Relaxed structures from a DFT study of the perfect 60° dislocation in Ge (Fd-3m)

They can include metastable forms and reference structures, such as a clean host or a free molecule. Learned potentials proposed many of the starting structures, and made any amorphous part.

A clean dipole's atoms and cell (Ge288), relaxed in r2SCAN:
288
Lattice="18.9307 -19.6933 -1.0807 22.9144 19.6933 0.3606 0 0 8.0304" pbc="T T T"
Ge 17.792 -2.052 -0.327
Ge 20.084 -1.225 -0.296
Ge 24.707 -2.066 -0.199
Ge 26.992 1.3 -0.221
Ge 20 -18.479 -0.054
Ge 22.833 -5.343 -0.099
Ge 18.139 -4.492 -0.108
Ge 25.156 -4.505 -0.08
Ge 26.945 -1.2 -0.13
Ge 22.797 -15.202 -0.002
Ge 18.161 -14.334 0.029
Ge 25.332 -11.953 0.03
Ge 20.609 -11.069 0.021
Ge 20.604 -8.606 -0.005
Ge 27.729 -8.597 0.039
Ge 22.939 -7.813 -0.02
Ge 15.864 -5.32 -0.035
Ge 30.102 -5.101 0.046
Ge 29.495 1.275 -0.026
Ge 15.826 -15.148 0.082
Ge 18.276 -11.876 0.061
Ge 27.717 -11.137 0.088
Ge 15.975 -7.766 0.06
Ge 30.084 -7.661 0.09
Ge 13.702 -11.009 0.192
Ge 13.684 -8.565 0.238
Ge 32.592 -4.335 0.167
Ge 33.094 -1.864 0.214
Ge 11.423 -11.846 0.312
Ge 11.389 -4.318 0.329
Ge 35.527 -1.167 0.253
Ge 36.075 1.27 0.349
Ge 38.414 2.091 0.339
Ge 31.676 2.423 0.354
Ge 9.179 -7.899 0.469
Ge 9.271 -5.491 0.573
Ge 34.27 5.432 0.573
Ge 4.685 -4.617 0.733
Ge 31.939 4.796 0.666
Ge 29.759 8.684 0.84
Ge 4.95 -2.214 0.917
Ge 7.273 -1.562 0.931
Ge 29.771 11.095 0.937
Ge 3.447 2.039 1.028
Ge 27.644 5.318 0.978
Ge 27.522 7.774 1.014
Ge 7.84 0.798 1.067
Ge 6.302 5.237 1.105
Ge 25.221 11.841 1.107
Ge 22.928 8.598 1.224
Ge 22.912 11.046 1.208
Ge 25.304 14.283 1.178
Ge 10.192 0.192 1.288
Ge 11.266 4.358 1.266
Ge 25.379 4.548 1.322
Ge 13.62 5.288 1.331
Ge 13.554 7.791 1.258
Ge 20.622 7.786 1.287
Ge 15.907 8.631 1.288
Ge 15.909 11.121 1.255
Ge 18.279 11.9 1.259
Ge 18.401 14.367 1.277
Ge 20.772 15.18 1.259
Ge 21.132 17.631 1.327
Ge 23.486 18.466 1.308
Ge 11.877 1.941 1.379
Ge 18.429 4.516 1.398
Ge 20.734 5.328 1.373
Ge 16.505 1.23 1.508
Ge 18.782 2.064 1.543
Ge 14.277 -2.119 1.568
Ge 16.575 -1.237 1.639
Ge 23.481 1.247 1.648
Ge 21.275 -2.054 1.744
Ge 25.779 2.13 1.719
Ge 23.551 -1.22 1.779
Ge 19.322 -5.317 1.914
Ge 21.627 -4.506 1.889
Ge 28.18 -1.931 1.907
Ge 18.924 -17.62 1.959
Ge 19.283 -15.169 2.027
Ge 21.654 -14.357 2.009
Ge 21.777 -11.889 2.028
Ge 24.148 -11.11 2.031
Ge 24.15 -8.621 1.999
Ge 19.434 -7.776 1.999
Ge 26.502 -7.78 2.028
Ge 26.436 -5.278 1.955
Ge 14.677 -4.537 1.965
Ge 28.791 -4.348 2.02
Ge 29.864 -0.181 1.999
Ge 14.752 -14.272 2.108
Ge 17.144 -11.036 2.078
Ge 17.129 -8.588 2.063
Ge 31.27 -8.546 2.117
Ge 14.835 -11.83 2.179
Ge 33.754 -5.227 2.181
Ge 36.19 -4.48 2.207
Ge 32.216 -0.787 2.219
Ge 12.534 -7.762 2.272
Ge 12.412 -5.307 2.309
Ge 36.608 -2.029 2.258
Ge 38.986 -1.204 2.26
Ge 39.484 1.238 2.338
Ge 10.297 -8.673 2.446
Ge 32.783 1.573 2.355
Ge 35.106 2.225 2.369
Ge 8.116 -4.785 2.619
Ge 35.371 4.628 2.553
Ge 5.786 -5.421 2.713
Ge 30.785 5.503 2.713
Ge 33.199 8.61 2.709
Ge 30.877 7.911 2.816
Ge 8.38 -2.412 2.932
Ge 3.981 -1.259 2.936
Ge 4.528 1.178 3.033
Ge 28.668 4.329 2.957
Ge 26.372 8.576 3.048
Ge 28.632 11.858 2.974
Ge 6.962 1.875 3.073
Ge 7.465 4.346 3.119
Ge 26.354 11.021 3.094
Ge 9.954 5.111 3.241
Ge 9.972 7.672 3.196
Ge 24.081 7.777 3.226
Ge 12.327 8.608 3.247
Ge 21.78 11.887 3.225
Ge 24.23 15.159 3.204
Ge 10.561 -1.265 3.312
Ge 24.192 5.331 3.321
Ge 17.117 7.823 3.306
Ge 19.452 8.616 3.291
Ge 19.447 11.079 3.265
Ge 14.725 11.963 3.256
Ge 21.895 14.345 3.257
Ge 24.556 17.613 3.308
Ge 13.111 1.211 3.417
Ge 14.9 4.515 3.366
Ge 21.917 4.502 3.394
Ge 17.224 5.354 3.385
Ge 13.064 -1.29 3.507
Ge 15.35 2.077 3.485
Ge 19.972 1.236 3.583
Ge 22.264 2.063 3.614
Ge 17.792 -2.052 3.688
Ge 20.084 -1.225 3.719
Ge 24.707 -2.067 3.816
Ge 26.992 1.3 3.794
Ge 22.833 -5.343 3.916
Ge 18.139 -4.492 3.907
Ge 25.156 -4.505 3.936
Ge 26.945 -1.2 3.885
Ge 20 -18.479 3.961
Ge 22.797 -15.202 4.013
Ge 18.161 -14.334 4.044
Ge 25.332 -11.953 4.046
Ge 20.609 -11.069 4.037
Ge 20.604 -8.606 4.01
Ge 22.939 -7.813 3.995
Ge 15.864 -5.32 3.981
Ge 29.495 1.275 3.989
Ge 15.826 -15.148 4.097
Ge 18.276 -11.876 4.076
Ge 27.717 -11.137 4.103
Ge 27.729 -8.597 4.055
Ge 15.975 -7.766 4.075
Ge 30.084 -7.661 4.105
Ge 30.102 -5.101 4.061
Ge 13.702 -11.009 4.208
Ge 32.592 -4.335 4.183
Ge 33.094 -1.864 4.229
Ge 11.423 -11.846 4.327
Ge 13.684 -8.565 4.253
Ge 11.389 -4.318 4.344
Ge 35.527 -1.167 4.269
Ge 36.075 1.27 4.365
Ge 38.414 2.091 4.354
Ge 31.676 2.423 4.369
Ge 9.179 -7.899 4.485
Ge 9.271 -5.491 4.588
Ge 34.27 5.432 4.588
Ge 4.685 -4.617 4.748
Ge 31.939 4.796 4.681
Ge 4.95 -2.214 4.932
Ge 7.273 -1.562 4.946
Ge 29.759 8.684 4.855
Ge 3.447 2.039 5.043
Ge 27.644 5.318 4.992
Ge 27.522 7.774 5.029
Ge 29.771 11.095 4.953
Ge 7.84 0.798 5.082
Ge 6.302 5.237 5.12
Ge 25.221 11.841 5.122
Ge 22.928 8.598 5.239
Ge 22.912 11.046 5.223
Ge 25.304 14.284 5.193
Ge 10.192 0.192 5.303
Ge 11.266 4.358 5.282
Ge 25.379 4.548 5.337
Ge 13.62 5.288 5.346
Ge 13.554 7.791 5.273
Ge 20.622 7.786 5.302
Ge 15.907 8.631 5.303
Ge 15.909 11.121 5.271
Ge 18.279 11.9 5.274
Ge 18.401 14.367 5.293
Ge 20.772 15.18 5.274
Ge 21.132 17.631 5.342
Ge 23.486 18.466 5.323
Ge 11.877 1.941 5.395
Ge 18.429 4.516 5.413
Ge 20.734 5.328 5.388
Ge 16.505 1.23 5.523
Ge 14.277 -2.119 5.583
Ge 18.782 2.064 5.558
Ge 16.575 -1.237 5.654
Ge 23.481 1.247 5.663
Ge 25.779 2.13 5.734
Ge 21.275 -2.054 5.759
Ge 23.551 -1.22 5.794
Ge 19.322 -5.317 5.929
Ge 21.627 -4.506 5.904
Ge 28.18 -1.931 5.922
Ge 18.924 -17.62 5.974
Ge 19.283 -15.169 6.042
Ge 21.654 -14.357 6.024
Ge 21.777 -11.889 6.043
Ge 24.148 -11.11 6.046
Ge 24.15 -8.621 6.014
Ge 19.434 -7.776 6.015
Ge 26.502 -7.78 6.043
Ge 26.436 -5.278 5.971
Ge 14.677 -4.537 5.98
Ge 28.791 -4.348 6.035
Ge 29.864 -0.182 6.014
Ge 14.752 -14.272 6.123
Ge 17.144 -11.036 6.093
Ge 17.129 -8.588 6.078
Ge 31.27 -8.546 6.133
Ge 14.835 -11.83 6.194
Ge 33.754 -5.227 6.196
Ge 36.19 -4.48 6.223
Ge 32.216 -0.787 6.234
Ge 12.534 -7.762 6.287
Ge 12.412 -5.307 6.324
Ge 36.608 -2.029 6.273
Ge 38.986 -1.204 6.275
Ge 39.484 1.238 6.353
Ge 32.783 1.573 6.37
Ge 35.106 2.225 6.384
Ge 10.297 -8.672 6.461
Ge 8.116 -4.785 6.635
Ge 35.371 4.628 6.568
Ge 5.786 -5.421 6.728
Ge 30.785 5.502 6.728
Ge 33.199 8.61 6.724
Ge 30.877 7.911 6.832
Ge 8.38 -2.412 6.947
Ge 3.981 -1.259 6.952
Ge 4.528 1.178 7.048
Ge 28.667 4.331 6.972
Ge 28.632 11.858 6.989
Ge 6.962 1.875 7.088
Ge 7.465 4.346 7.134
Ge 26.372 8.576 7.063
Ge 26.354 11.021 7.109
Ge 9.972 7.672 7.211
Ge 24.081 7.777 7.241
Ge 21.78 11.887 7.24
Ge 24.23 15.159 7.219
Ge 10.561 -1.265 7.328
Ge 9.954 5.111 7.256
Ge 24.193 5.331 7.336
Ge 17.117 7.823 7.321
Ge 12.327 8.608 7.262
Ge 19.452 8.616 7.306
Ge 19.447 11.079 7.28
Ge 14.725 11.963 7.271
Ge 21.895 14.345 7.272
Ge 24.556 17.613 7.323
Ge 13.111 1.211 7.432
Ge 14.9 4.515 7.381
Ge 21.917 4.502 7.409
Ge 17.224 5.353 7.4
Ge 13.064 -1.29 7.523
Ge 15.35 2.077 7.501
Ge 19.972 1.236 7.598
Ge 22.264 2.063 7.629

A clean dipole's atoms and cell (Ge288), relaxed in r2SCAN:
288
Lattice="18.6375 -19.6882 -1.1135 23.197 19.6882 0.4312 0 0 8.0304" pbc="T T T"
Ge 16.961 -2.033 -0.317
Ge 19.254 -1.211 -0.301
Ge 26.086 1.213 -0.344
Ge 28.388 2.082 -0.265
Ge 23.891 -2.09 -0.223
Ge 26.163 -1.246 -0.187
Ge 18.9 -18.471 -0.105
Ge 21.858 -5.358 -0.104
Ge 24.174 -4.552 -0.098
Ge 17.212 -4.474 -0.089
Ge 21.759 -15.233 -0.032
Ge 24.184 -14.489 -0.025
Ge 17.208 -14.257 0.024
Ge 24.295 -11.997 -0.001
Ge 19.624 -11.05 0.017
Ge 26.684 -8.69 0.014
Ge 19.621 -8.595 -0.002
Ge 21.949 -7.824 -0.03
Ge 14.932 -5.296 0.002
Ge 28.986 -5.268 -0.005
Ge 14.886 -14.996 0.095
Ge 17.296 -11.816 0.07
Ge 26.676 -11.206 0.054
Ge 29.022 -7.773 0.058
Ge 15.01 -7.732 0.08
Ge 31.344 -4.306 0.085
Ge 9.876 -1.876 0.12
Ge 30.866 -1.848 0.062
Ge 12.727 -10.93 0.235
Ge 12.711 -8.499 0.293
Ge 39.181 -2.011 0.279
Ge 34.891 -0.772 0.393
Ge 35.36 1.595 0.413
Ge 37.697 2.294 0.375
Ge 8.187 -7.916 0.518
Ge 10.328 -4.352 0.506
Ge 8.211 -5.529 0.633
Ge 33.633 5.539 0.674
Ge 31.475 4.457 0.817
Ge 33.651 7.925 0.788
Ge 4.123 -2.277 0.948
Ge 6.45 -1.571 0.923
Ge 32.583 -0.307 0.973
Ge 2.642 2.013 0.983
Ge 29.131 8.486 1.021
Ge 7.005 0.785 1.052
Ge 29.112 10.924 1.077
Ge 26.827 7.732 1.233
Ge 24.532 11.824 1.249
Ge 26.944 15.009 1.221
Ge 11.046 1.919 1.348
Ge 10.5 4.346 1.256
Ge 12.857 5.288 1.331
Ge 26.907 5.295 1.311
Ge 12.816 7.787 1.263
Ge 19.878 7.829 1.349
Ge 22.206 8.601 1.32
Ge 15.152 8.698 1.303
Ge 22.205 11.056 1.302
Ge 15.157 11.209 1.258
Ge 17.537 12.001 1.308
Ge 24.623 14.266 1.293
Ge 17.646 14.491 1.324
Ge 20.071 15.234 1.336
Ge 31.927 2.074 1.409
Ge 24.626 4.475 1.404
Ge 17.651 4.556 1.412
Ge 19.968 5.362 1.421
Ge 22.93 18.471 1.386
Ge 15.648 1.248 1.461
Ge 17.923 2.093 1.514
Ge 13.489 -2.08 1.57
Ge 15.769 -1.207 1.647
Ge 22.588 1.215 1.617
Ge 24.883 2.034 1.628
Ge 20.435 -2.054 1.742
Ge 9.302 0.263 1.718
Ge 22.733 -1.248 1.769
Ge 29.572 1.3 1.831
Ge 17.864 -17.596 1.927
Ge 25.382 -5.395 1.932
Ge 18.375 -5.305 1.931
Ge 20.678 -4.511 1.89
Ge 27.281 -2.076 1.867
Ge 18.276 -15.153 2.015
Ge 20.641 -14.376 1.988
Ge 20.761 -11.911 2.017
Ge 23.123 -11.156 2.008
Ge 23.124 -8.677 1.984
Ge 25.464 -7.877 2.005
Ge 18.465 -7.757 2.007
Ge 13.764 -4.486 2.005
Ge 27.696 -4.515 1.968
Ge 29.505 -1.189 1.971
Ge 13.812 -14.156 2.129
Ge 16.168 -10.98 2.092
Ge 30.243 -8.578 2.084
Ge 16.158 -8.543 2.082
Ge 32.603 -7.625 2.136
Ge 32.649 -5.076 2.107
Ge 13.855 -11.73 2.217
Ge 35.151 -4.316 2.226
Ge 11.547 -7.693 2.33
Ge 35.805 -1.883 2.336
Ge 38.19 -1.138 2.326
Ge 11.493 -5.238 2.432
Ge 38.686 1.313 2.367
Ge 34.227 2.435 2.429
Ge 9.315 -8.643 2.497
Ge 7.109 -4.775 2.673
Ge 34.721 4.778 2.658
Ge 32.515 8.646 2.834
Ge 7.604 -2.431 2.901
Ge 30.337 5.24 2.9
Ge 3.144 -1.31 2.963
Ge 3.64 1.142 3.004
Ge 6.024 1.887 2.995
Ge 30.283 7.695 3.001
Ge 6.678 4.319 3.105
Ge 27.974 11.733 3.114
Ge 9.18 5.079 3.224
Ge 9.226 7.628 3.196
Ge 11.587 8.581 3.248
Ge 25.662 10.983 3.239
Ge 28.018 14.159 3.201
Ge 28.066 4.488 3.327
Ge 23.364 7.76 3.326
Ge 16.365 7.88 3.328
Ge 25.671 8.546 3.25
Ge 18.706 8.681 3.349
Ge 18.707 11.159 3.324
Ge 21.069 11.915 3.315
Ge 21.188 14.38 3.343
Ge 23.553 15.156 3.315
Ge 12.324 1.192 3.361
Ge 14.133 4.518 3.364
Ge 21.151 4.514 3.442
Ge 23.454 5.308 3.402
Ge 16.447 5.399 3.4
Ge 23.966 17.599 3.403
Ge 12.257 -1.297 3.501
Ge 14.548 2.078 3.465
Ge 32.526 -0.259 3.614
Ge 19.096 1.251 3.563
Ge 21.394 2.058 3.59
Ge 16.945 -2.031 3.704
Ge 19.241 -1.211 3.715
Ge 26.06 1.21 3.685
Ge 23.905 -2.09 3.818
Ge 28.34 2.083 3.763
Ge 18.9 -18.467 3.944
Ge 21.861 -5.359 3.912
Ge 24.178 -4.553 3.921
Ge 17.204 -4.472 3.928
Ge 9.903 -2.072 3.924
Ge 26.181 -1.246 3.871
Ge 21.758 -15.231 3.995
Ge 24.183 -14.488 4.007
Ge 17.207 -14.263 4.037
Ge 24.293 -11.997 4.024
Ge 19.625 -11.053 4.03
Ge 26.678 -8.695 4.03
Ge 19.623 -8.598 4.012
Ge 21.951 -7.825 3.984
Ge 14.922 -5.292 4.021
Ge 28.972 -5.285 4.001
Ge 30.784 -1.916 3.984
Ge 14.885 -15.006 4.109
Ge 17.297 -11.821 4.082
Ge 26.673 -11.206 4.074
Ge 29.014 -7.783 4.069
Ge 15.003 -7.729 4.099
Ge 31.329 -4.343 4.076
Ge 12.718 -10.921 4.254
Ge 12.699 -8.483 4.311
Ge 39.187 -2.01 4.348
Ge 34.824 -0.781 4.279
Ge 9.246 0.31 4.359
Ge 35.379 1.574 4.407
Ge 37.707 2.28 4.382
Ge 8.178 -7.922 4.543
Ge 10.355 -4.455 4.515
Ge 8.197 -5.537 4.657
Ge 33.619 5.532 4.698
Ge 31.501 4.354 4.826
Ge 33.643 7.919 4.813
Ge 6.47 -1.592 4.917
Ge 6.938 0.775 4.938
Ge 4.132 -2.291 4.955
Ge 29.118 8.501 5.038
Ge 2.649 2.014 5.051
Ge 29.102 10.932 5.096
Ge 31.953 1.878 5.213
Ge 10.485 4.309 5.247
Ge 26.943 14.999 5.236
Ge 10.963 1.851 5.27
Ge 12.843 5.271 5.337
Ge 26.897 5.299 5.33
Ge 26.82 7.735 5.252
Ge 12.808 7.776 5.274
Ge 22.208 8.599 5.334
Ge 15.146 8.694 5.318
Ge 22.206 11.053 5.315
Ge 15.153 11.209 5.278
Ge 24.534 11.819 5.261
Ge 17.535 12 5.333
Ge 24.621 14.26 5.306
Ge 24.617 4.477 5.421
Ge 17.655 4.555 5.43
Ge 19.971 5.361 5.436
Ge 19.88 7.828 5.362
Ge 17.645 14.492 5.357
Ge 20.07 15.236 5.363
Ge 22.93 18.474 5.435
Ge 15.665 1.249 5.52
Ge 13.441 -2.079 5.598
Ge 22.575 1.214 5.633
Ge 24.868 2.036 5.65
Ge 17.938 2.093 5.555
Ge 15.743 -1.21 5.677
Ge 20.422 -2.061 5.751
Ge 22.707 -1.249 5.778
Ge 29.609 1.29 5.806
Ge 17.826 -17.588 5.945
Ge 25.392 -5.387 5.95
Ge 18.371 -5.314 5.942
Ge 20.673 -4.517 5.902
Ge 27.4 -2.065 5.906
Ge 18.27 -15.147 6.032
Ge 20.634 -14.367 6.005
Ge 20.759 -11.903 6.033
Ge 23.12 -11.145 6.024
Ge 23.126 -8.668 6
Ge 25.47 -7.869 6.021
Ge 18.459 -7.767 6.019
Ge 13.756 -4.481 6.032
Ge 27.715 -4.515 5.988
Ge 29.66 -1.153 6.002
Ge 13.777 -14.197 6.14
Ge 16.158 -11 6.104
Ge 16.151 -8.559 6.094
Ge 30.238 -8.578 6.099
Ge 32.622 -5.072 6.126
Ge 13.84 -11.76 6.225
Ge 32.593 -7.623 6.154
Ge 35.106 -4.311 6.242
Ge 35.6 -1.842 6.332
Ge 38.064 -1.12 6.336
Ge 11.548 -7.688 6.365
Ge 38.655 1.316 6.389
Ge 34.175 2.307 6.413
Ge 9.318 -8.647 6.512
Ge 11.491 -5.232 6.49
Ge 7.15 -4.685 6.7
Ge 34.68 4.688 6.661
Ge 32.511 8.649 6.849
Ge 7.655 -2.304 6.948
Ge 30.339 5.234 6.873
Ge 3.174 -1.313 6.971
Ge 3.766 1.123 7.025
Ge 6.229 1.845 7.029
Ge 30.281 7.69 6.997
Ge 6.723 4.315 7.12
Ge 27.989 11.762 7.136
Ge 9.207 5.075 7.236
Ge 9.237 7.627 7.209
Ge 28.053 14.2 7.22
Ge 28.073 4.483 7.331
Ge 23.37 7.77 7.343
Ge 16.36 7.872 7.341
Ge 11.591 8.581 7.264
Ge 25.678 8.562 7.269
Ge 25.672 11.003 7.257
Ge 18.71 11.148 7.338
Ge 21.071 11.907 7.328
Ge 23.56 15.15 7.328
Ge 12.169 1.156 7.361
Ge 14.114 4.518 7.375
Ge 23.458 5.317 7.421
Ge 16.437 5.39 7.413
Ge 18.704 8.671 7.362
Ge 21.196 14.37 7.356
Ge 24.003 17.592 7.415
Ge 14.429 2.068 7.457
Ge 21.156 4.521 7.461
Ge 12.219 -1.288 7.558
Ge 19.122 1.252 7.584
Ge 21.407 2.064 7.612
